Relaxed structures from a DFT study of Mg on Al's site in YAl3N4 (Cm)

They can include metastable forms and reference structures, such as a clean host or a free molecule. Learned potentials proposed many of the starting structures, and made any amorphous part.

A periodic cell (Al26MgN36Y9, charge +2, net moment 1 μB), relaxed in HSE06:
72
Lattice="0 -9.8123 0 9.1326 0 5.0285 -8.6343 -4.9061 5.0669" pbc="T T T"
N 0.12 -8.233 1.254
N 0.119 -1.58 1.254
N 0.119 -4.907 1.378
Al 1.833 -8.186 2.018
Al 1.832 -1.624 2.018
Al 1.838 -4.905 2.09
Al -1.317 -8.174 2.459
Al -1.359 -4.91 2.478
Al -1.318 -1.646 2.458
Al 4.385 -9.813 2.648
N -1.24 -9.817 3.408
N 4.72 -4.908 3.4
N 4.579 -8.121 3.476
N -1.292 -6.553 3.514
N -1.292 -3.266 3.514
N 4.582 -1.697 3.471
N 1.255 -8.198 3.839
N 1.257 -1.61 3.839
N -4.573 -9.812 3.944
N -4.548 -6.514 4.043
N 1.302 -4.904 3.964
N -4.55 -3.296 4.04
Al 0.385 -9.811 4.39
Al 0.413 -6.581 4.414
Al 6.341 -4.906 4.428
Al 0.414 -3.228 4.415
Al -5.464 -11.44 4.493
Al -5.463 -8.184 4.493
Al 6.167 -8 4.467
Al -5.558 -4.906 4.482
Al 6.169 -1.815 4.466
Y 8.808 -9.811 4.947
Y -2.674 -9.814 5.045
Y 3.079 -11.489 5.096
Y -8.6 -11.432 5.059
Y -8.598 -8.193 5.06
Y 3.075 -8.134 5.1
Y 3.254 -4.907 5.066
Y -2.658 -6.402 5.246
Y -2.66 -3.413 5.242
N 0.299 -12.874 6.381
N -2.571 -11.511 6.378
N 3.377 -9.814 6.354
N 6.075 -8.184 6.438
N -2.57 -8.119 6.377
N 0.3 -6.752 6.38
N 3.441 -6.519 6.441
N 3.441 -3.292 6.438
N 6.076 -1.628 6.436
N -5.838 -11.439 6.496
N 0.12 -9.813 6.48
N -5.838 -8.184 6.495
N -5.758 -4.905 6.511
N 6.069 -4.906 6.483
Mg -0.2 -4.907 7.007
Al -0.796 -11.427 7.085
Al 5.087 -9.811 7.089
Al -0.794 -8.199 7.084
Al 5.134 -6.523 7.172
N -2.317 -4.906 7.231
Al 5.134 -3.289 7.17
Al 1.955 -13.02 7.516
Al -4.11 -11.428 7.479
Al 1.924 -9.817 7.511
Al -4.11 -8.203 7.477
Al 1.955 -6.611 7.518
N 2.056 -11.428 8.507
N 2.056 -8.205 8.507
N -1.717 -4.899 8.505
N 1.846 -4.91 8.498
N -1.404 -11.456 8.968
N -1.401 -8.168 8.966

A periodic cell (Al26MgN36Y9, charge +1), relaxed in HSE06:
72
Lattice="0 -9.8123 0 9.1326 0 5.0285 -8.6343 -4.9061 5.0669" pbc="T T T"
N 0.125 -8.232 1.258
N 0.123 -1.583 1.258
N 0.117 -4.907 1.38
Al 1.843 -8.195 2.021
Al 1.842 -1.617 2.021
Al 1.837 -4.906 2.09
Al -1.32 -8.171 2.455
Al -1.358 -4.91 2.492
Al -1.32 -1.65 2.456
Al 4.454 -9.816 2.615
N -1.225 -9.816 3.406
N 4.711 -4.909 3.415
N 4.567 -8.107 3.465
N -1.284 -6.554 3.518
N -1.283 -3.268 3.52
N 4.567 -1.714 3.465
N 1.266 -8.196 3.846
N 1.266 -1.612 3.846
N -4.586 -9.812 3.94
N -4.549 -6.516 4.047
N 1.307 -4.905 3.965
N -4.551 -3.295 4.046
Al 0.395 -9.811 4.393
Al 6.2 -8.062 4.397
Al 0.415 -6.582 4.421
Al 6.341 -4.906 4.428
Al 0.415 -3.229 4.422
Al 6.201 -1.75 4.396
Al -5.467 -11.446 4.491
Al -5.466 -8.178 4.491
Al -5.55 -4.906 4.49
Y 8.812 -9.813 4.945
Y -2.679 -9.813 5.024
Y 3.098 -11.488 5.095
Y -8.606 -11.434 5.063
Y -8.606 -8.192 5.062
Y 3.098 -8.134 5.095
Y 3.252 -4.905 5.077
Y -2.652 -6.409 5.286
Y -2.654 -3.401 5.284
N 0.293 -12.88 6.388
N -2.569 -11.473 6.384
N 3.38 -9.812 6.357
N -2.569 -8.152 6.383
N 6.077 -8.187 6.434
N 0.294 -6.745 6.388
N 3.435 -6.52 6.448
N 3.435 -3.291 6.447
N 6.078 -1.626 6.436
N -5.839 -11.436 6.495
N 0.133 -9.812 6.478
N -5.839 -8.188 6.494
N -5.758 -4.906 6.514
N 6.069 -4.906 6.491
Mg -0.309 -4.906 7.016
Al -0.796 -11.419 7.089
Al 5.094 -9.812 7.082
Al -0.797 -8.205 7.088
N -2.353 -4.909 7.104
Al 5.137 -6.53 7.173
Al 5.137 -3.281 7.173
Al 1.938 -13.03 7.514
Al -4.106 -11.421 7.485
Al 1.926 -9.815 7.512
Al -4.106 -8.209 7.484
Al 1.938 -6.6 7.515
N 2.048 -11.43 8.508
N 2.049 -8.2 8.508
N 1.853 -4.91 8.511
N -1.772 -4.905 8.577
N -1.4 -11.448 8.963
N -1.4 -8.175 8.962

A periodic cell (Al26MgN36Y9, net moment 1 μB), relaxed in HSE06:
72
Lattice="0 -9.8123 0 9.1326 0 5.0285 -8.6343 -4.9061 5.0669" pbc="T T T"
Y 0.018 -0.009 0.025
N 0.13 -8.159 1.335
N 0.144 -4.914 1.328
N 0.128 -1.667 1.335
Al 1.832 -8.172 2.075
Al 1.846 -4.91 2.082
Al 1.829 -1.649 2.076
Al -1.348 -8.183 2.441
Al -1.33 -4.913 2.436
Al -1.348 -1.643 2.444
Al 4.45 -0.017 2.483
N -1.211 -9.818 3.431
N 4.705 -8.189 3.406
N -1.222 -6.551 3.446
N 4.708 -4.909 3.409
N -1.22 -3.28 3.441
N 4.684 -1.64 3.432
N 1.31 -8.19 3.929
N 1.301 -1.628 3.927
N -4.621 -9.811 3.969
N -4.593 -6.535 3.99
N 1.296 -4.909 3.951
N -4.609 -3.276 3.982
N 7.186 -9.817 4.125
Al 0.41 -9.814 4.449
Al 6.327 -4.908 4.433
Al -5.509 -11.446 4.483
Al -5.505 -8.175 4.486
Al 6.326 -8.196 4.483
Al 0.42 -6.569 4.471
Al -5.529 -4.908 4.463
Al 0.414 -3.252 4.471
Al 6.317 -1.623 4.488
Y -2.696 -9.798 5.042
Y 3.221 -8.172 5.042
Y 3.228 -4.912 5.038
Y -2.664 -6.478 5.077
Y -2.683 -3.277 5.056
Y 3.2 -1.649 5.054
N 0.182 -12.95 6.435
N -2.569 -11.451 6.37
N 3.352 -9.811 6.371
N -2.573 -8.141 6.371
N 0.183 -6.674 6.432
N 3.383 -6.542 6.383
N 3.38 -3.286 6.384
N -5.821 -11.451 6.518
N 0.102 -9.809 6.505
N -5.821 -8.181 6.519
N 6.01 -8.166 6.521
N -5.87 -4.913 6.512
N -2.678 -4.884 6.496
N 6.04 -4.91 6.494
N 6.009 -1.653 6.525
Al -0.838 -11.436 7.106
Al 5.058 -9.815 7.128
Al -0.841 -8.182 7.109
Al 5.078 -6.539 7.136
Al 5.075 -3.281 7.133
Mg -0.706 -4.91 7.224
Al -4.049 -11.447 7.489
Al 1.88 -9.812 7.495
Al -4.053 -8.177 7.496
Al 1.881 -6.571 7.466
Al 1.881 -3.249 7.469
N 2.017 -11.445 8.487
N 2.02 -8.181 8.49
N 1.973 -4.912 8.451
N -1.431 -11.457 8.991
N -1.432 -8.17 8.993
Y 0.498 -11.451 10.069
Y 0.499 -8.184 10.07

A periodic cell (Al26MgN36Y9, charge -1), relaxed in HSE06:
72
Lattice="0 -9.8123 0 9.1326 0 5.0285 -8.6343 -4.9061 5.0669" pbc="T T T"
N 0.139 -8.171 1.329
N 0.157 -4.909 1.331
N 0.137 -1.643 1.326
Al 1.847 -8.186 2.07
Al 1.859 -4.906 2.084
Al 1.845 -1.627 2.069
Al -1.332 -8.175 2.453
Al -1.311 -4.908 2.46
Al -1.332 -1.641 2.453
N -1.213 -9.814 3.443
N -1.193 -6.541 3.439
N 4.708 -4.908 3.436
N -1.195 -3.273 3.438
N 4.691 -8.174 3.452
N 4.689 -1.643 3.451
N 1.302 -8.192 3.92
N 1.302 -1.619 3.92
N -4.623 -9.811 3.985
N -4.636 -6.542 3.973
N 1.303 -4.905 3.951
N -4.634 -3.269 3.975
N 7.153 -9.812 4.101
Al 0.409 -9.812 4.449
Al -5.515 -11.448 4.489
Al -5.518 -8.176 4.488
Al 6.31 -8.186 4.49
Al 0.418 -6.565 4.474
Al -5.523 -4.906 4.48
Al 6.329 -4.906 4.451
Al 0.416 -3.247 4.472
Al 6.306 -1.625 4.49
Y 3.196 -11.448 5.049
Y 3.197 -8.18 5.048
Y 3.221 -4.909 5.049
Y -2.694 -9.817 5.067
Y -2.697 -6.539 5.055
Y -2.694 -3.275 5.055
N -2.681 -4.909 6.343
N 0.203 -12.944 6.438
N -2.56 -11.448 6.406
N 3.362 -9.814 6.39
N -2.562 -8.181 6.404
N 0.201 -6.683 6.439
N 3.382 -6.544 6.379
N 3.382 -3.273 6.38
N -5.812 -11.45 6.527
N 0.113 -9.813 6.505
N -5.812 -8.174 6.525
N 6.018 -8.165 6.541
N -5.851 -4.907 6.514
N 6.042 -4.907 6.508
N 6.019 -1.649 6.54
Al -0.832 -11.445 7.118
Al 5.066 -9.813 7.14
Al -0.835 -8.182 7.117
Al 5.071 -6.539 7.138
Mg -0.807 -4.906 7.148
Al 5.071 -3.274 7.139
Al -4.035 -11.456 7.519
Al 1.88 -9.815 7.499
Al -4.036 -8.174 7.519
Al 1.88 -6.565 7.467
Al -4.067 -4.908 7.508
Al 1.88 -3.254 7.47
N 2.013 -11.444 8.492
N 2.009 -8.185 8.492
N 1.988 -4.91 8.452
N -1.422 -11.451 9.01
N -1.425 -8.17 9.01
Y 0.503 -11.449 10.083
Y 0.502 -8.183 10.085
Y 0.494 -4.904 10.081

A periodic cell (Al26MgN36Y9, net moment 1 μB), relaxed in HSE06:
72
Lattice="0 -9.8123 0 9.1326 0 5.0285 -8.6343 -4.9061 5.0669" pbc="T T T"
N 0.133 -8.193 1.309
N 0.149 -4.909 1.347
N 0.133 -1.624 1.308
Al 1.848 -8.186 2.056
Al 1.857 -4.906 2.087
Al 1.848 -1.627 2.056
Al 4.526 -9.816 2.506
Al -1.328 -8.175 2.458
Al -1.324 -4.912 2.465
Al -1.326 -1.648 2.458
N -1.218 -9.818 3.43
N 4.713 -4.91 3.427
N 4.651 -8.153 3.462
N -1.219 -6.548 3.46
N -1.218 -3.277 3.46
N 4.65 -1.668 3.461
N 1.287 -8.196 3.895
N 1.287 -1.614 3.895
N -4.607 -9.812 3.971
N 7.042 -9.812 3.98
N -4.609 -6.531 3.994
N 1.304 -4.905 3.953
N -4.608 -3.282 3.993
Al 0.4 -9.812 4.434
Al 6.332 -4.905 4.445
Al -5.499 -11.447 4.489
Al -5.499 -8.178 4.49
Al 6.255 -8.115 4.483
Al 0.421 -6.57 4.454
Al -5.536 -4.907 4.48
Al 0.421 -3.242 4.454
Al 6.255 -1.696 4.482
Y 9.064 -9.814 4.998
Y 3.16 -11.462 5.065
Y -8.617 -11.444 5.059
Y -2.686 -9.813 5.055
Y -8.617 -8.185 5.059
Y 3.159 -8.167 5.065
Y -2.686 -6.515 5.109
Y 3.233 -4.909 5.052
Y -2.683 -3.297 5.109
N 0.237 -12.924 6.424
N -2.561 -11.455 6.402
N 3.371 -9.815 6.382
N -2.561 -8.17 6.401
N 0.237 -6.701 6.424
N 3.4 -6.535 6.401
N 3.401 -3.282 6.4
N -5.819 -11.447 6.515
N 0.124 -9.813 6.502
N -5.818 -8.178 6.515
N 6.038 -8.171 6.508
N -5.826 -4.906 6.511
N -2.586 -4.907 6.547
N 6.053 -4.908 6.501
N 6.04 -1.644 6.51
Al -0.819 -11.436 7.106
Al 5.075 -9.814 7.126
Al -0.818 -8.189 7.105
Al 5.093 -6.536 7.147
Mg -0.625 -4.906 7.089
Al 5.094 -3.28 7.146
Al -4.059 -11.445 7.509
Al 1.898 -9.817 7.504
Al -4.059 -8.187 7.508
Al 1.902 -6.58 7.481
Al 1.902 -3.242 7.48
N 2.026 -11.443 8.497
N 2.026 -8.192 8.497
N 1.95 -4.911 8.473
N -1.414 -11.451 8.996
N -1.414 -8.171 8.995

A periodic cell (Al26MgN36Y9, charge +3, net moment 2 μB), relaxed in DD-RSH-CAM:
72
Lattice="0 -9.8123 0 9.1326 0 5.0285 -8.6343 -4.9061 5.0669" pbc="T T T"
Y 0.032 -9.813 0.169
N 0.104 -4.953 1.328
N 0.102 -8.091 1.372
N 0.128 -1.72 1.372
Al 1.779 -8.097 2.111
Al 1.799 -4.929 2.081
Al 1.806 -1.741 2.098
Al -1.371 -4.983 2.435
Al -1.406 -1.641 2.394
Al -1.385 -8.179 2.461
Al 4.186 -9.784 2.619
N 4.705 -8.191 3.33
N -1.207 -9.849 3.392
N -1.402 -3.292 3.352
N 4.697 -1.551 3.364
N 4.647 -4.863 3.459
N -1.306 -6.601 3.557
N 1.336 -8.233 3.95
N 1.194 -4.936 3.939
N -4.855 -3.338 3.948
N -4.607 -9.832 3.979
N 1.264 -1.712 3.954
N 7.249 -9.83 4.087
N -4.501 -6.56 4.097
Al 0.285 -3.305 4.168
Al 0.398 -9.861 4.426
Al 6.324 -8.232 4.435
Al 6.336 -1.612 4.446
Al -5.484 -8.2 4.535
Al 0.395 -6.639 4.487
Al 6.269 -4.907 4.454
Al -5.564 -11.323 4.613
Al -5.556 -5.077 4.556
Y -2.9 -12.878 4.929
Y -2.68 -9.583 4.977
Y 3.257 -8.185 5.085
Y 3.121 -4.966 5.063
Y 3.193 -1.718 5.055
Y -2.565 -6.246 5.289
N -1.362 -4.256 6.116
N -0.537 -3.292 6.126
N -2.724 -11.286 6.28
N 3.329 -9.874 6.355
N -2.54 -7.992 6.407
N 3.444 -6.568 6.431
N 3.469 -3.344 6.357
N 0.061 -9.88 6.517
N -5.825 -8.208 6.545
N 5.997 -8.207 6.505
N 0.305 -6.788 6.463
N 6.066 -4.977 6.481
N -5.907 -4.932 6.51
N 5.998 -1.659 6.47
N -5.848 -11.433 6.562
Al 5.197 -3.338 6.995
Al -1.096 -11.274 7.12
Al 5.036 -9.849 7.117
Al -0.82 -8.202 7.138
Al 5.126 -6.578 7.181
Al -4.111 -11.372 7.495
Al 1.888 -9.869 7.508
Al -4.057 -8.159 7.497
Al 1.981 -6.713 7.497
Mg -0.191 -5.131 7.515
Al 2.637 -3.307 7.938
N 2.041 -11.469 8.54
N 2.058 -8.261 8.536
N 1.928 -5 8.487
N -1.521 -11.463 8.94
N -1.453 -8.188 8.998
Y 0.42 -11.457 10.026
Y 0.483 -8.213 10.077

A periodic cell (Al26MgN36Y9, charge +2, net moment 1 μB), relaxed in DD-RSH-CAM:
72
Lattice="0 -9.8123 0 9.1326 0 5.0285 -8.6343 -4.9061 5.0669" pbc="T T T"
N 0.119 -8.232 1.253
N 0.118 -1.583 1.253
N 0.121 -4.907 1.371
Al 1.827 -8.187 2.022
Al 1.826 -1.626 2.022
Al 1.833 -4.906 2.093
Al -1.317 -8.173 2.454
Al -1.352 -4.908 2.474
Al -1.317 -1.642 2.455
Al 4.387 -9.813 2.653
N -1.237 -9.814 3.407
N 4.719 -4.907 3.4
N 4.584 -8.118 3.475
N -1.288 -6.552 3.513
N -1.289 -3.264 3.514
N 4.585 -1.697 3.473
N 1.261 -8.199 3.843
N 1.26 -1.611 3.844
N -4.575 -9.812 3.948
N -4.547 -6.514 4.04
N 1.3 -4.905 3.966
N -4.55 -3.298 4.039
Al 0.386 -9.812 4.383
Al 0.413 -6.586 4.415
Al 6.339 -4.907 4.422
Al 0.413 -3.227 4.416
Al -5.465 -11.441 4.493
Al -5.464 -8.184 4.494
Al 6.173 -8.002 4.46
Al -5.554 -4.907 4.482
Al 6.173 -1.813 4.461
Y 8.821 -9.813 4.948
Y -2.675 -9.813 5.039
Y 3.081 -11.487 5.098
Y -8.603 -11.435 5.06
Y -8.602 -8.192 5.059
Y 3.08 -8.14 5.1
Y 3.249 -4.907 5.065
Y -2.658 -6.421 5.238
Y -2.662 -3.391 5.237
N 0.297 -12.878 6.383
N -2.571 -11.508 6.374
N 3.375 -9.814 6.355
N 6.07 -8.185 6.435
N -2.571 -8.119 6.374
N 0.296 -6.749 6.382
N 3.437 -6.521 6.434
N 3.436 -3.292 6.433
N 6.072 -1.629 6.436
N -5.84 -11.441 6.501
N 0.114 -9.812 6.486
N -5.839 -8.184 6.5
N -5.756 -4.907 6.517
N 6.066 -4.907 6.491
Mg -0.201 -4.908 7.014
Al -0.798 -11.428 7.083
Al 5.082 -9.812 7.092
Al -0.798 -8.199 7.083
Al 5.126 -6.522 7.165
N -2.315 -4.907 7.249
Al 5.125 -3.291 7.165
Al 1.958 -13.015 7.513
Al -4.107 -11.426 7.476
Al 1.931 -9.814 7.516
Al -4.107 -8.201 7.476
Al 1.958 -6.611 7.513
N 2.057 -11.427 8.511
N 2.058 -8.2 8.51
N -1.714 -4.901 8.509
N 1.852 -4.908 8.496
N -1.403 -11.452 8.967
N -1.402 -8.172 8.968

A periodic cell (Al26MgN36Y9, charge +1), relaxed in DD-RSH-CAM:
72
Lattice="0 -9.8123 0 9.1326 0 5.0285 -8.6343 -4.9061 5.0669" pbc="T T T"
N 0.125 -8.231 1.26
N 0.123 -1.584 1.26
N 0.116 -4.907 1.377
Al 1.84 -8.194 2.025
Al 1.839 -1.618 2.025
Al 1.833 -4.905 2.089
Al -1.318 -8.172 2.455
Al -1.355 -4.91 2.491
Al -1.318 -1.648 2.456
Al 4.46 -9.816 2.617
N -1.222 -9.816 3.407
N 4.713 -4.909 3.415
N 4.57 -8.106 3.465
N -1.277 -6.555 3.518
N -1.276 -3.268 3.519
N 4.57 -1.715 3.466
N 1.267 -8.196 3.85
N 1.267 -1.612 3.849
N -4.587 -9.812 3.941
N -4.55 -6.516 4.046
N 1.307 -4.904 3.964
N -4.552 -3.294 4.045
Al 0.395 -9.811 4.39
Al 6.2 -8.062 4.392
Al 0.416 -6.583 4.422
Al 6.34 -4.906 4.424
Al 0.416 -3.228 4.423
Al 6.201 -1.75 4.391
Al -5.47 -11.446 4.489
Al -5.469 -8.178 4.49
Al -5.547 -4.906 4.492
Y 8.826 -9.813 4.945
Y -2.68 -9.813 5.023
Y 3.101 -11.486 5.093
Y -8.607 -11.435 5.063
Y -8.606 -8.191 5.062
Y 3.102 -8.136 5.094
Y 3.251 -4.906 5.075
Y -2.65 -6.413 5.281
Y -2.652 -3.396 5.279
N 0.291 -12.882 6.391
N -2.57 -11.473 6.383
N 3.377 -9.812 6.357
N -2.571 -8.152 6.382
N 6.074 -8.187 6.437
N 0.291 -6.743 6.391
N 3.432 -6.521 6.445
N 3.431 -3.29 6.444
N 6.075 -1.626 6.438
N -5.839 -11.436 6.498
N 0.13 -9.812 6.483
N -5.839 -8.188 6.498
N -5.759 -4.906 6.521
N 6.067 -4.906 6.495
Mg -0.317 -4.906 7.016
Al -0.799 -11.419 7.089
Al 5.089 -9.812 7.082
Al -0.799 -8.205 7.088
N -2.356 -4.909 7.101
Al 5.13 -6.529 7.171
Al 5.13 -3.282 7.17
Al 1.94 -13.029 7.513
Al -4.104 -11.421 7.486
Al 1.93 -9.815 7.514
Al -4.103 -8.21 7.485
Al 1.94 -6.602 7.514
N 2.05 -11.432 8.508
N 2.051 -8.199 8.508
N 1.86 -4.91 8.51
N -1.772 -4.905 8.576
N -1.401 -11.448 8.963
N -1.4 -8.174 8.962

A periodic cell (Al26MgN36Y9, net moment 1 μB), relaxed in DD-RSH-CAM:
72
Lattice="0 -9.8123 0 9.1326 0 5.0285 -8.6343 -4.9061 5.0669" pbc="T T T"
Y 0.015 -9.817 0.024
N 0.13 -8.157 1.338
N 0.142 -4.912 1.325
N 0.13 -1.665 1.336
Al 1.83 -8.166 2.075
Al 1.843 -4.909 2.08
Al 1.829 -1.652 2.076
Al -1.343 -8.179 2.447
Al -1.324 -4.911 2.443
Al -1.342 -1.644 2.447
Al 4.451 -9.822 2.493
N -1.213 -9.817 3.434
N 4.706 -8.183 3.415
N 4.715 -4.909 3.412
N -1.218 -3.279 3.45
N 4.694 -1.641 3.43
N -1.219 -6.546 3.453
N 1.311 -8.192 3.927
N 1.294 -4.908 3.949
N 1.305 -1.623 3.926
N -4.619 -9.813 3.978
N -4.605 -6.534 3.988
N -4.616 -3.277 3.982
N 7.182 -9.815 4.124
Al 0.408 -9.813 4.442
Al 6.328 -4.908 4.432
Al -5.515 -11.445 4.483
Al -5.511 -8.178 4.485
Al 6.325 -8.192 4.484
Al 0.421 -6.571 4.468
Al -5.541 -4.908 4.453
Al 0.418 -3.248 4.467
Al 6.319 -1.624 4.487
Y -2.693 -9.802 5.049
Y 3.214 -8.168 5.046
Y 3.223 -4.91 5.034
Y -2.691 -3.287 5.041
Y -2.677 -6.493 5.056
Y 3.201 -1.653 5.053
N 0.185 -12.949 6.434
N -2.567 -11.471 6.365
N 3.356 -9.814 6.373
N -2.57 -8.135 6.366
N 0.186 -6.676 6.433
N 3.38 -6.538 6.38
N 3.377 -3.285 6.38
N -5.817 -11.449 6.522
N 0.1 -9.81 6.505
N -5.818 -8.18 6.523
N 6.009 -8.165 6.531
N -5.868 -4.911 6.515
N -2.676 -4.893 6.49
N 6.038 -4.909 6.504
N 6.008 -1.652 6.534
Al -0.838 -11.44 7.104
Al 5.056 -9.814 7.136
Al -0.84 -8.181 7.105
Al 5.071 -6.539 7.132
Al 5.069 -3.279 7.129
Mg -0.699 -4.91 7.219
Al -4.042 -11.448 7.492
Al 1.886 -9.813 7.496
Al -4.044 -8.179 7.496
Al 1.884 -6.573 7.464
Al 1.883 -3.247 7.466
N 1.967 -4.911 8.447
N 2.017 -11.446 8.487
N 2.02 -8.182 8.49
N -1.429 -11.454 8.988
N -1.43 -8.172 8.99
Y 0.498 -11.451 10.072
Y 0.498 -8.184 10.072

A periodic cell (Al26MgN36Y9, charge -1), relaxed in DD-RSH-CAM:
72
Lattice="0 -9.8123 0 9.1326 0 5.0285 -8.6343 -4.9061 5.0669" pbc="T T T"
N 0.137 -8.171 1.329
N 0.155 -4.909 1.331
N 0.135 -1.644 1.326
Al 1.843 -8.186 2.07
Al 1.854 -4.906 2.084
Al 1.84 -1.627 2.07
Al -1.328 -8.174 2.455
Al -1.308 -4.908 2.463
Al -1.329 -1.641 2.455
N -1.21 -9.814 3.444
N -1.19 -6.541 3.441
N 4.713 -4.908 3.437
N -1.192 -3.273 3.44
N 4.695 -8.174 3.452
N 4.692 -1.643 3.451
N 1.303 -8.191 3.92
N 1.302 -1.619 3.92
N -4.623 -9.811 3.984
N -4.638 -6.543 3.972
N 1.303 -4.905 3.951
N -4.635 -3.269 3.974
N 7.154 -9.812 4.101
Al 0.41 -9.812 4.446
Al 6.33 -4.906 4.449
Al -5.516 -11.448 4.487
Al -5.519 -8.176 4.486
Al 6.311 -8.187 4.487
Al 0.418 -6.565 4.473
Al -5.523 -4.906 4.477
Al 0.416 -3.247 4.472
Al 6.307 -1.624 4.487
Y 3.199 -11.447 5.048
Y 3.199 -8.18 5.047
Y 3.222 -4.909 5.048
Y -2.694 -9.817 5.066
Y -2.7 -6.538 5.054
Y -2.696 -3.276 5.054
N -2.686 -4.909 6.339
N 0.204 -12.943 6.441
N -2.56 -11.448 6.404
N 3.361 -9.814 6.388
N -2.562 -8.181 6.401
N 0.2 -6.684 6.442
N 3.381 -6.545 6.377
N 3.38 -3.273 6.378
N -5.814 -11.45 6.531
N 0.112 -9.813 6.508
N -5.814 -8.174 6.529
N 6.017 -8.165 6.545
N -5.855 -4.907 6.517
N 6.04 -4.907 6.512
N 6.017 -1.649 6.544
Al -0.835 -11.445 7.116
Al 5.062 -9.813 7.14
Al -0.837 -8.182 7.115
Al 5.066 -6.54 7.137
Mg -0.814 -4.906 7.144
Al 5.066 -3.273 7.138
Al -4.03 -11.456 7.52
Al 1.884 -9.815 7.5
Al -4.031 -8.174 7.519
Al 1.884 -6.565 7.466
Al -4.064 -4.908 7.508
Al 1.884 -3.253 7.47
N 2.015 -11.444 8.493
N 2.011 -8.185 8.493
N 1.99 -4.91 8.453
N -1.421 -11.451 9.01
N -1.424 -8.17 9.009
Y 0.504 -11.449 10.084
Y 0.502 -8.184 10.086
Y 0.493 -4.904 10.083

A periodic cell (Al26MgN36Y9, net moment 1 μB), relaxed in DD-RSH-CAM:
72
Lattice="0 -9.8123 0 9.1326 0 5.0285 -8.6343 -4.9061 5.0669" pbc="T T T"
N 0.134 -8.194 1.304
N 0.147 -4.909 1.344
N 0.134 -1.623 1.304
Al 1.845 -8.187 2.059
Al 1.851 -4.907 2.088
Al 1.845 -1.628 2.058
Al -1.321 -8.174 2.457
Al -1.319 -4.91 2.466
Al -1.321 -1.646 2.457
N -1.215 -9.816 3.431
N 4.715 -4.909 3.429
N 4.653 -8.152 3.464
N -1.215 -6.547 3.46
N -1.214 -3.273 3.46
N 4.652 -1.666 3.463
N 1.287 -8.196 3.896
N 1.287 -1.616 3.896
N -4.607 -9.812 3.97
N 7.044 -9.812 3.996
N -4.611 -6.533 3.994
N 1.306 -4.906 3.955
N -4.609 -3.281 3.995
Al 0.402 -9.813 4.429
Al 6.332 -4.907 4.441
Al -5.499 -11.447 4.487
Al -5.5 -8.179 4.487
Al 6.249 -8.109 4.484
Al 0.42 -6.572 4.454
Al -5.533 -4.907 4.479
Al 0.421 -3.242 4.454
Al 6.249 -1.704 4.482
Y 9.072 -0.003 4.998
Y 3.156 -11.461 5.064
Y -8.616 -11.441 5.058
Y -2.689 -9.814 5.054
Y -8.617 -8.188 5.058
Y 3.156 -8.169 5.065
Y -2.688 -6.509 5.111
Y 3.231 -4.908 5.052
Y -2.686 -3.306 5.111
N 0.238 -12.925 6.427
N -2.56 -11.455 6.399
N 3.368 -9.815 6.38
N -2.561 -8.173 6.398
N 0.238 -6.702 6.427
N 3.399 -6.536 6.396
N 3.4 -3.281 6.396
N -5.82 -11.447 6.519
N 0.117 -9.813 6.506
N -5.819 -8.179 6.519
N 6.037 -8.169 6.512
N -5.829 -4.907 6.517
N -2.587 -4.907 6.53
N 6.052 -4.907 6.505
N 6.038 -1.646 6.512
Al -0.822 -11.438 7.108
Al 5.069 -9.813 7.125
Al -0.822 -8.188 7.107
Al 5.086 -6.533 7.148
Mg -0.633 -4.907 7.076
Al 5.086 -3.281 7.148
Al -4.052 -11.445 7.508
Al 1.9 -9.816 7.505
Al -4.052 -8.186 7.507
Al 1.907 -6.582 7.48
Al 1.907 -3.237 7.48
Al -4.094 -4.909 7.562
N 2.028 -11.44 8.5
N 2.027 -8.191 8.5
N 1.953 -4.91 8.473
N -1.414 -11.453 9.001
N -1.414 -8.172 9
